Relaxed structures: Pnma NiSi(001) on I-42m Cu2HgGeS4(103)

6 cells of NiSi(001) on 2 of Cu2HgGeS4(103), with [010] along [3-1-1]; the film is strained by +4.7% and +0.3% in the plane and −2.7% along its normal. The learned potential PET-MAD placed the film on the substrate, for up to three pairs of terminations. DFT then relaxed up to 6 Å on each side of the interface, with the rest of the substrate held and the rest of the film rigid, and the same atoms of each slab alone.

The interface (32 Cu, 16 Ge, 16 Hg, 60 Ni, 64 S and 60 Si atoms), relaxed in r2SCAN+rVV10:
248
Lattice="2.7456 9.7515 0 -10.9823 0 0 0 0 50.4" pbc="T T F"
S -7.138 6.001 7.082
S -1.646 6.001 7.082
S -6.913 2.415 7.899
S -1.422 2.415 7.899
Ge -7.859 4.316 8.172
Ge -2.368 4.316 8.172
S -3.882 8.684 8.638
S 1.609 8.684 8.638
Hg -5.467 6.812 8.737
Hg 0.024 6.812 8.737
Cu -7.902 0.738 8.949
Cu -2.411 0.738 8.949
S -9.586 4.553 9.477
S -4.095 4.553 9.477
Cu -5.611 2.827 9.756
Cu -0.12 2.827 9.756
S -9.795 0.951 10.048
S -4.304 0.951 10.048
Ge -8.215 8.824 10.54
Ge -2.724 8.824 10.54
S -6.939 7.054 10.998
S -1.448 7.054 10.998
Cu -8.234 5.192 11.238
Cu -2.743 5.192 11.238
S -6.766 3.464 11.626
S -1.275 3.464 11.626
Hg -8.218 1.386 12.017
Hg -2.727 1.386 12.017
S -3.969 9.12 12.4
S 1.523 9.12 12.4
Cu -5.491 7.461 12.726
Cu 0 7.461 12.726
S -4.255 5.546 12.927
S 1.236 5.546 12.927
Ge -5.491 3.745 13.461
Ge 0 3.745 13.461
S -9.747 1.944 13.994
S -4.255 1.944 13.994
Cu -5.491 0.028 14.195
Cu 0 0.028 14.195
S -6.727 8.096 14.543
S -1.236 8.096 14.543
Hg -8.237 6.064 14.93
Hg -2.746 6.064 14.93
S -6.727 4.031 15.317
S -1.236 4.031 15.317
Cu -8.237 2.348 15.665
Cu -2.746 2.348 15.665
S -7.001 0.432 15.866
S -1.51 0.432 15.866
Ge -5.491 8.383 16.4
Ge 0 8.383 16.4
S -4.255 6.582 16.934
S 1.236 6.582 16.934
Cu -5.491 4.667 17.135
Cu 0 4.667 17.135
S -9.472 2.983 17.483
S -3.981 2.983 17.483
Hg -5.491 0.95 17.87
Hg 0 0.95 17.87
S -6.727 8.669 18.256
S -1.236 8.669 18.256
Cu -8.237 6.986 18.605
Cu -2.746 6.986 18.605
S -7.001 5.071 18.806
S -1.51 5.071 18.806
Ge -8.237 3.269 19.339
Ge -2.746 3.269 19.339
S -7.001 1.468 19.873
S -1.51 1.468 19.873
Cu -5.491 9.305 20.074
Cu 0 9.305 20.074
S -3.981 7.621 20.422
S 1.51 7.621 20.422
Hg -5.491 5.588 20.809
Hg 0 5.588 20.809
S -9.472 3.556 21.196
S -3.981 3.556 21.196
Cu -5.491 1.872 21.544
Cu 0 1.872 21.544
S -7.001 9.709 21.745
S -1.51 9.709 21.745
Ge -8.237 7.908 22.279
Ge -2.746 7.908 22.279
S -7.001 6.106 22.812
S -1.51 6.106 22.812
Cu -8.237 4.191 23.014
Cu -2.746 4.191 23.014
S -6.727 2.508 23.362
S -1.236 2.508 23.362
Hg -8.237 0.475 23.749
Hg -2.746 0.475 23.749
S -3.981 8.194 24.135
S 1.51 8.194 24.135
Cu -5.491 6.511 24.483
Cu 0 6.511 24.483
S -4.255 4.595 24.685
S 1.236 4.595 24.685
Ge -5.484 2.803 25.22
Ge -0.035 2.824 25.25
S -9.741 1.03 25.758
S -4.266 0.998 25.755
Cu -8.263 8.906 25.935
Cu -2.801 8.877 25.977
S -6.797 7.177 26.149
S -1.306 7.16 26.173
Hg -8.169 5.08 26.712
Hg -2.676 5.053 26.732
S -1.207 3.045 27.138
S -6.672 3.081 27.13
Cu -8.207 1.395 27.375
Cu -2.779 1.424 27.429
S 1.17 9.218 27.575
S -4.238 9.251 27.7
Ge -0.012 7.34 27.982
Ge -5.571 7.45 27.973
S 1.015 5.45 28.452
S -4.416 5.663 28.626
Cu -5.452 3.639 28.997
S -9.067 2.044 29.416
S -3.689 2.193 29.387
S -1.733 7.243 29.495
S -7.228 7.553 29.513
Hg -0.657 0.072 29.845
Hg -5.993 0.17 30.097
Cu -0.045 2.652 30.286
Cu 0.974 5.178 30.645
Cu -3.978 6.757 30.623
Si -2.366 2.86 31.005
Si -6.479 4.026 31.058
Si -8.257 1.109 31.217
Si -1.16 5.969 31.219
Si -6.154 7.478 31.42
Ni -3.874 1.17 31.592
Ni -8.648 3.319 31.567
Ni -1.793 8.218 31.596
Ni -7.818 5.864 31.687
Si 0.309 9.083 31.826
Ni -2.99 4.823 31.874
Ni -7.16 9.539 31.954
Ni -1.238 1.175 32.075
Ni -6.429 2.043 32.278
Ni -0.567 3.891 32.279
Ni -4.627 8.917 32.26
Ni -5.369 5.531 32.392
Ni 0.503 6.982 32.431
Si -4.427 3.261 32.701
Si -10.19 1.939 32.812
Si -8.406 7.89 32.831
Si -9.429 4.92 32.94
Si -3.384 6.866 32.863
Si -5.257 0.091 32.99
Si -2.902 1.173 33.74
Si -7.958 2.786 33.773
Si -1.139 7.667 33.843
Si -2.095 4.393 33.901
Si -7.004 5.956 33.87
Si -6.191 9.286 33.944
Ni -0.932 2.327 34.345
Ni 0.913 8.757 34.306
Ni -6.931 0.618 34.394
Ni -5.939 3.849 34.361
Ni -0.064 5.46 34.398
Ni -5.045 7.216 34.39
Ni -9.413 1.509 35.024
Ni -3.483 3.021 35.012
Ni -2.556 6.344 35.038
Ni -7.61 7.903 35.042
Ni -8.483 4.673 35.057
Ni -1.594 9.616 35.067
Si -0.467 0.366 35.575
Si -5.513 1.965 35.608
Si 0.44 3.599 35.634
Si -4.596 5.236 35.578
Si 1.342 6.831 35.601
Si -3.66 8.496 35.632
Si -7.761 0.918 36.539
Si -1.812 2.543 36.539
Si -6.846 4.168 36.539
Si -0.897 5.794 36.539
Si -5.931 7.419 36.539
Si 0.018 9.044 36.539
Ni -3.86 1.443 37.074
Ni -8.893 3.068 37.074
Ni -2.944 4.694 37.074
Ni -7.978 6.319 37.074
Ni -2.029 7.944 37.074
Ni -7.063 9.569 37.074
Ni -1.342 0.629 37.771
Ni -6.376 2.255 37.771
Ni -0.427 3.88 37.771
Ni -5.46 5.505 37.771
Ni 0.488 7.13 37.771
Ni -4.545 8.756 37.771
Si -5.243 0.106 38.306
Si -10.277 1.731 38.306
Si -4.328 3.356 38.306
Si -9.362 4.982 38.306
Si -3.413 6.607 38.306
Si -8.447 8.232 38.306
Si -2.995 1.159 39.233
Si -8.028 2.784 39.233
Si -2.08 4.409 39.233
Si -7.113 6.035 39.233
Si -1.165 7.66 39.233
Si -6.198 9.285 39.233
Ni -6.904 0.63 39.779
Ni -0.956 2.255 39.779
Ni -5.989 3.88 39.779
Ni -0.041 5.506 39.779
Ni -5.074 7.131 39.779
Ni 0.875 8.756 39.779
Ni -9.389 1.44 40.466
Ni -3.44 3.065 40.466
Ni -8.474 4.691 40.466
Ni -2.525 6.316 40.466
Ni -7.559 7.941 40.466
Ni -1.61 9.566 40.466
Si -0.426 0.319 40.936
Si -5.459 1.944 40.936
Si 0.489 3.57 40.936
Si -4.544 5.195 40.936
Si 1.405 6.82 40.936
Si -3.629 8.445 40.936
Si -7.737 0.914 41.993
Si -1.788 2.54 41.993
Si -6.821 4.165 41.993
Si -0.873 5.79 41.993
Si -5.906 7.415 41.993
Si 0.042 9.041 41.993
Ni -3.776 1.422 42.417
Ni -8.81 3.047 42.417
Ni -2.861 4.672 42.417
Ni -7.895 6.298 42.417
Ni -1.946 7.923 42.417
Ni -6.979 9.548 42.417
Ni -1.208 0.581 43.08
Ni -6.242 2.206 43.08
Ni -0.293 3.831 43.08
Ni -5.327 5.457 43.08
Ni 0.622 7.082 43.08
Ni -4.411 8.707 43.08
Si -5.269 0.124 43.366
Si -10.302 1.749 43.366
Si -4.354 3.375 43.366
Si -9.387 5 43.366
Si -3.438 6.625 43.366
Si -8.472 8.25 43.366

The strained slab of Pnma NiSi(001) alone (60 Ni and 60 Si atoms), relaxed in r2SCAN+rVV10:
120
Lattice="2.7456 9.7515 0 -10.9823 0 0 0 0 25.6" pbc="T T F"
Si -2.274 2.775 6.675
Si -6.393 7.652 6.675
Si -7.477 0.786 7.079
Si -0.616 5.663 7.085
Ni -9.598 0.035 7.245
Ni -2.735 4.909 7.245
Ni -3.812 1.315 7.343
Ni -8.587 2.805 7.302
Ni -7.931 6.193 7.344
Ni -1.723 7.685 7.303
Si -6.76 4.214 7.358
Si 0.106 9.089 7.355
Ni -1.262 1.015 7.765
Ni -0.501 3.591 7.837
Ni -5.381 5.891 7.765
Ni -4.619 8.467 7.837
Ni -6.141 2.202 8.019
Ni 0.724 7.077 8.02
Si -4.284 3.526 8.19
Si -8.402 8.403 8.189
Si -9.442 4.773 8.256
Si -2.579 9.65 8.257
Si -10.205 1.798 8.473
Si -3.34 6.673 8.473
Si -2.917 1.201 9.392
Si -2.047 4.38 9.373
Si -7.035 6.077 9.393
Si -6.165 9.256 9.373
Si -7.884 2.727 9.475
Si -1.02 7.603 9.475
Ni -5.938 3.986 9.819
Ni 0.926 8.862 9.819
Ni -6.857 0.561 9.857
Ni -0.93 2.282 9.94
Ni 0.006 5.437 9.857
Ni -5.048 7.158 9.94
Ni -8.47 4.716 10.55
Ni -9.394 1.45 10.605
Ni -3.478 3.088 10.564
Ni -2.53 6.326 10.605
Ni -7.596 7.964 10.564
Ni -1.607 9.592 10.55
Si -0.453 0.358 11.134
Si -5.508 1.992 11.075
Si 0.471 3.609 11.146
Si -4.571 5.234 11.134
Si 1.356 6.867 11.075
Si -3.647 8.485 11.146
Si -7.748 0.931 12.059
Si -1.8 2.556 12.059
Si -6.833 4.181 12.059
Si -0.884 5.807 12.059
Si -5.918 7.432 12.059
Si 0.031 9.057 12.059
Ni -3.847 1.456 12.594
Ni -8.881 3.082 12.594
Ni -2.932 4.707 12.594
Ni -7.966 6.332 12.594
Ni -2.017 7.957 12.594
Ni -7.05 9.582 12.594
Ni -1.329 0.642 13.292
Ni -6.363 2.268 13.292
Ni -0.414 3.893 13.292
Ni -5.448 5.518 13.292
Ni 0.501 7.143 13.292
Ni -4.533 8.769 13.292
Si -5.231 0.119 13.826
Si -10.264 1.744 13.826
Si -4.316 3.369 13.826
Si -9.349 4.995 13.826
Si -3.401 6.62 13.826
Si -8.434 8.245 13.826
Si -2.982 1.172 14.753
Si -8.016 2.797 14.753
Si -2.067 4.422 14.753
Si -7.101 6.048 14.753
Si -1.152 7.673 14.753
Si -6.186 9.298 14.753
Ni -6.892 0.643 15.299
Ni -0.943 2.268 15.299
Ni -5.977 3.893 15.299
Ni -0.028 5.519 15.299
Ni -5.062 7.144 15.299
Ni 0.887 8.769 15.299
Ni -9.377 1.453 15.987
Ni -3.428 3.078 15.987
Ni -8.461 4.704 15.987
Ni -2.513 6.329 15.987
Ni -7.546 7.954 15.987
Ni -1.597 9.579 15.987
Si -0.413 0.332 16.457
Si -5.447 1.957 16.457
Si 0.502 3.583 16.457
Si -4.532 5.208 16.457
Si 1.417 6.833 16.457
Si -3.617 8.458 16.457
Si -7.724 0.927 17.514
Si -1.775 2.553 17.514
Si -6.809 4.178 17.514
Si -0.86 5.803 17.514
Si -5.894 7.428 17.514
Si 0.055 9.054 17.514
Ni -3.764 1.435 17.938
Ni -8.797 3.06 17.938
Ni -2.849 4.685 17.938
Ni -7.882 6.311 17.938
Ni -1.933 7.936 17.938
Ni -6.967 9.561 17.938
Ni -1.196 0.594 18.601
Ni -6.229 2.219 18.601
Ni -0.28 3.844 18.601
Ni -5.314 5.47 18.601
Ni 0.635 7.095 18.601
Ni -4.399 8.72 18.601
Si -5.256 0.137 18.886
Si -10.29 1.762 18.886
Si -4.341 3.388 18.886
Si -9.375 5.013 18.886
Si -3.426 6.638 18.886
Si -8.46 8.263 18.886

The interface (32 Cu, 16 Ge, 16 Hg, 60 Ni, 64 S and 60 Si atoms), relaxed in r2SCAN+rVV10:
248
Lattice="2.7456 9.7515 0 -10.9823 0 0 0 0 50.4" pbc="T T F"
S -9.397 3.902 7.233
S -3.906 3.902 7.233
S -6.485 9.646 7.696
S -0.993 9.646 7.696
Cu -5.469 5.197 7.837
Cu 0.022 5.197 7.837
Hg -5.258 1.672 8.161
Hg 0.233 1.672 8.161
S -7.147 6.193 8.664
S -1.656 6.193 8.664
Cu -7.826 8.402 8.854
Cu -2.334 8.402 8.854
Ge -8.268 4.262 9.102
Ge -2.776 4.262 9.102
Cu -8.404 0.461 9.737
Cu -2.913 0.461 9.737
S -7.053 2.421 9.67
S -1.562 2.421 9.67
S -4.034 8.605 10.263
S 1.457 8.605 10.263
Hg -5.457 6.502 10.647
Hg 0.034 6.502 10.647
S -9.471 4.478 11.018
S -3.979 4.478 11.018
Cu -5.515 2.802 11.338
Cu -0.024 2.802 11.338
S -9.736 0.903 11.57
S -4.245 0.903 11.57
Ge -8.242 8.861 12.095
Ge -2.751 8.861 12.095
S -7.001 7.057 12.623
S -1.51 7.057 12.623
Cu -8.237 5.142 12.824
Cu -2.746 5.142 12.824
S -6.727 3.458 13.172
S -1.236 3.458 13.172
Hg -8.237 1.425 13.559
Hg -2.746 1.425 13.559
S -3.981 9.144 13.946
S 1.51 9.144 13.946
Cu -5.491 7.461 14.294
Cu 0 7.461 14.294
S -4.255 5.546 14.495
S 1.236 5.546 14.495
Ge -5.491 3.745 15.029
Ge 0 3.745 15.029
S -9.747 1.944 15.562
S -4.255 1.944 15.562
Cu -5.491 0.028 15.763
Cu 0 0.028 15.763
S -6.727 8.096 16.111
S -1.236 8.096 16.111
Hg -8.237 6.064 16.498
Hg -2.746 6.064 16.498
S -6.727 4.031 16.885
S -1.236 4.031 16.885
Cu -8.237 2.348 17.233
Cu -2.746 2.348 17.233
S -7.001 0.432 17.434
S -1.51 0.432 17.434
Ge -5.491 8.383 17.968
Ge 0 8.383 17.968
S -4.255 6.582 18.502
S 1.236 6.582 18.502
Cu -5.491 4.667 18.703
Cu 0 4.667 18.703
S -9.472 2.983 19.051
S -3.981 2.983 19.051
Hg -5.491 0.95 19.438
Hg 0 0.95 19.438
S -6.727 8.669 19.825
S -1.236 8.669 19.825
Cu -8.237 6.986 20.173
Cu -2.746 6.986 20.173
S -7.001 5.071 20.374
S -1.51 5.071 20.374
Ge -8.237 3.269 20.907
Ge -2.746 3.269 20.907
S -7.001 1.468 21.441
S -1.51 1.468 21.441
Cu -5.491 9.305 21.642
Cu 0 9.305 21.642
S -3.981 7.621 21.99
S 1.51 7.621 21.99
Hg -5.491 5.588 22.377
Hg 0 5.588 22.377
S -9.472 3.556 22.764
S -3.981 3.556 22.764
Cu -5.491 1.872 23.112
Cu 0 1.872 23.112
S -7.001 9.709 23.313
S -1.51 9.709 23.313
Ge -8.237 7.908 23.847
Ge -2.746 7.908 23.847
S -7.001 6.106 24.38
S -1.51 6.106 24.38
Cu -2.722 4.174 24.544
Cu -8.296 4.225 24.67
S -1.156 2.561 24.941
S -6.666 2.574 25.013
Hg -8.225 0.599 25.25
Hg -2.685 0.567 25.234
S -4.105 8.201 25.613
S 1.473 8.245 25.628
Cu 0.087 6.442 26.005
Cu -5.514 6.447 26.069
S -4.184 4.611 26.212
S -9.657 4.607 26.491
Ge -5.344 2.796 26.852
Ge -0.014 2.839 26.875
S -4.133 0.983 27.274
S -9.662 1.07 27.327
Cu -2.901 8.969 27.345
Cu -8.174 8.905 27.36
S -1.174 7.542 27.633
S -7.035 6.99 27.655
Hg -2.286 5.349 27.992
S -1.321 3.151 28.689
S -6.41 2.717 28.897
Hg -8.396 4.977 28.926
S -4.382 9.091 29.06
S 1.518 9.568 29.105
Cu -8.378 1.477 29.196
Cu -3.026 1.532 29.337
S -4.639 5.556 29.273
Ge -5.98 7.445 29.584
Ge -0.458 8.388 29.684
S -0.07 6.119 30.255
Si -5.056 2.076 30.597
Si -9.408 3.151 30.765
Si -0.073 0.157 31.009
Si -3.34 8.688 31.005
Si -3.975 5.075 31.239
Ni -1.278 9.723 31.389
Ni -9.018 1.127 31.549
Ni -3.086 2.881 31.507
Ni -7.976 4.758 31.567
Ni -1.926 6.192 31.647
Si 1.777 6.662 31.608
Ni -7.108 7.89 31.569
Ni 0.485 4.819 32.049
Ni -6.314 0.854 32.147
Ni -0.309 2.286 32.085
Ni -5.499 3.684 32.234
Ni -4.406 7.097 32.276
Ni 1.387 8.681 32.391
Si -2.283 1.067 32.615
Si -7.577 2.711 32.621
Si -1.602 4.17 32.696
Si -6.422 5.932 32.668
Si -5.534 9.127 32.711
Si -0.707 7.801 32.752
Si -4.74 0.143 33.635
Si -9.759 1.642 33.654
Si -3.834 3.217 33.683
Si -8.86 4.875 33.679
Si -2.809 6.517 33.728
Si -7.881 8.149 33.747
Ni 0.112 3.755 34.249
Ni -4.876 5.408 34.232
Ni 1.014 6.977 34.182
Ni -0.779 0.564 34.26
Ni -5.875 2.188 34.27
Ni -3.956 8.712 34.258
Ni -3.289 1.338 34.904
Ni -8.347 2.968 34.886
Ni -2.399 4.559 34.892
Ni -7.412 6.201 34.907
Ni -1.46 7.929 34.912
Ni -6.485 9.491 34.926
Si -5.37 7.333 35.437
Si 0.587 8.942 35.439
Si -7.208 0.839 35.478
Si -1.254 2.441 35.475
Si -6.295 4.089 35.456
Si -0.352 5.684 35.455
Si -10.898 0.256 36.401
Si -4.95 1.881 36.401
Si -9.983 3.507 36.401
Si -4.035 5.132 36.401
Si -9.068 6.757 36.401
Si -3.119 8.383 36.401
Ni -8.851 1.356 36.936
Ni -2.902 2.981 36.936
Ni -7.936 4.607 36.936
Ni -1.987 6.232 36.936
Ni -7.021 7.857 36.936
Ni -1.072 9.482 36.936
Ni -6.335 0.545 37.634
Ni -0.386 2.17 37.634
Ni -5.42 3.795 37.634
Ni 0.529 5.42 37.634
Ni -4.505 7.046 37.634
Ni 1.444 8.671 37.634
Si -2.434 1.068 38.168
Si -7.467 2.693 38.168
Si -1.519 4.319 38.168
Si -6.552 5.944 38.168
Si -0.603 7.569 38.168
Si -5.637 9.194 38.168
Si -4.682 0.015 39.095
Si -9.716 1.641 39.095
Si -3.767 3.266 39.095
Si -8.8 4.891 39.095
Si -2.852 6.516 39.095
Si -7.885 8.142 39.095
Ni -0.773 0.544 39.641
Ni -5.806 2.169 39.641
Ni 0.143 3.795 39.641
Ni -4.891 5.42 39.641
Ni 1.058 7.045 39.641
Ni -3.976 8.67 39.641
Ni -3.322 1.359 40.329
Ni -8.355 2.985 40.329
Ni -2.406 4.61 40.329
Ni -7.44 6.235 40.329
Ni -1.491 7.86 40.329
Ni -6.525 9.486 40.329
Si -7.251 0.855 40.799
Si -1.302 2.48 40.799
Si -6.336 4.105 40.799
Si -0.387 5.731 40.799
Si -5.421 7.356 40.799
Si 0.528 8.981 40.799
Si 0.06 0.26 41.856
Si -4.974 1.885 41.856
Si 0.975 3.51 41.856
Si -4.059 5.135 41.856
Si 1.89 6.761 41.856
Si -3.143 8.386 41.856
Ni -8.934 1.377 42.28
Ni -2.986 3.003 42.28
Ni -8.019 4.628 42.28
Ni -2.07 6.253 42.28
Ni -7.104 7.878 42.28
Ni -1.155 9.504 42.28
Ni -6.469 0.593 42.943
Ni -0.52 2.218 42.943
Ni -5.554 3.844 42.943
Ni 0.395 5.469 42.943
Ni -4.639 7.094 42.943
Ni 1.31 8.719 42.943
Si -2.408 1.05 43.228
Si -7.442 2.675 43.228
Si -1.493 4.301 43.228
Si -6.526 5.926 43.228
Si -0.578 7.551 43.228
Si -5.611 9.176 43.228
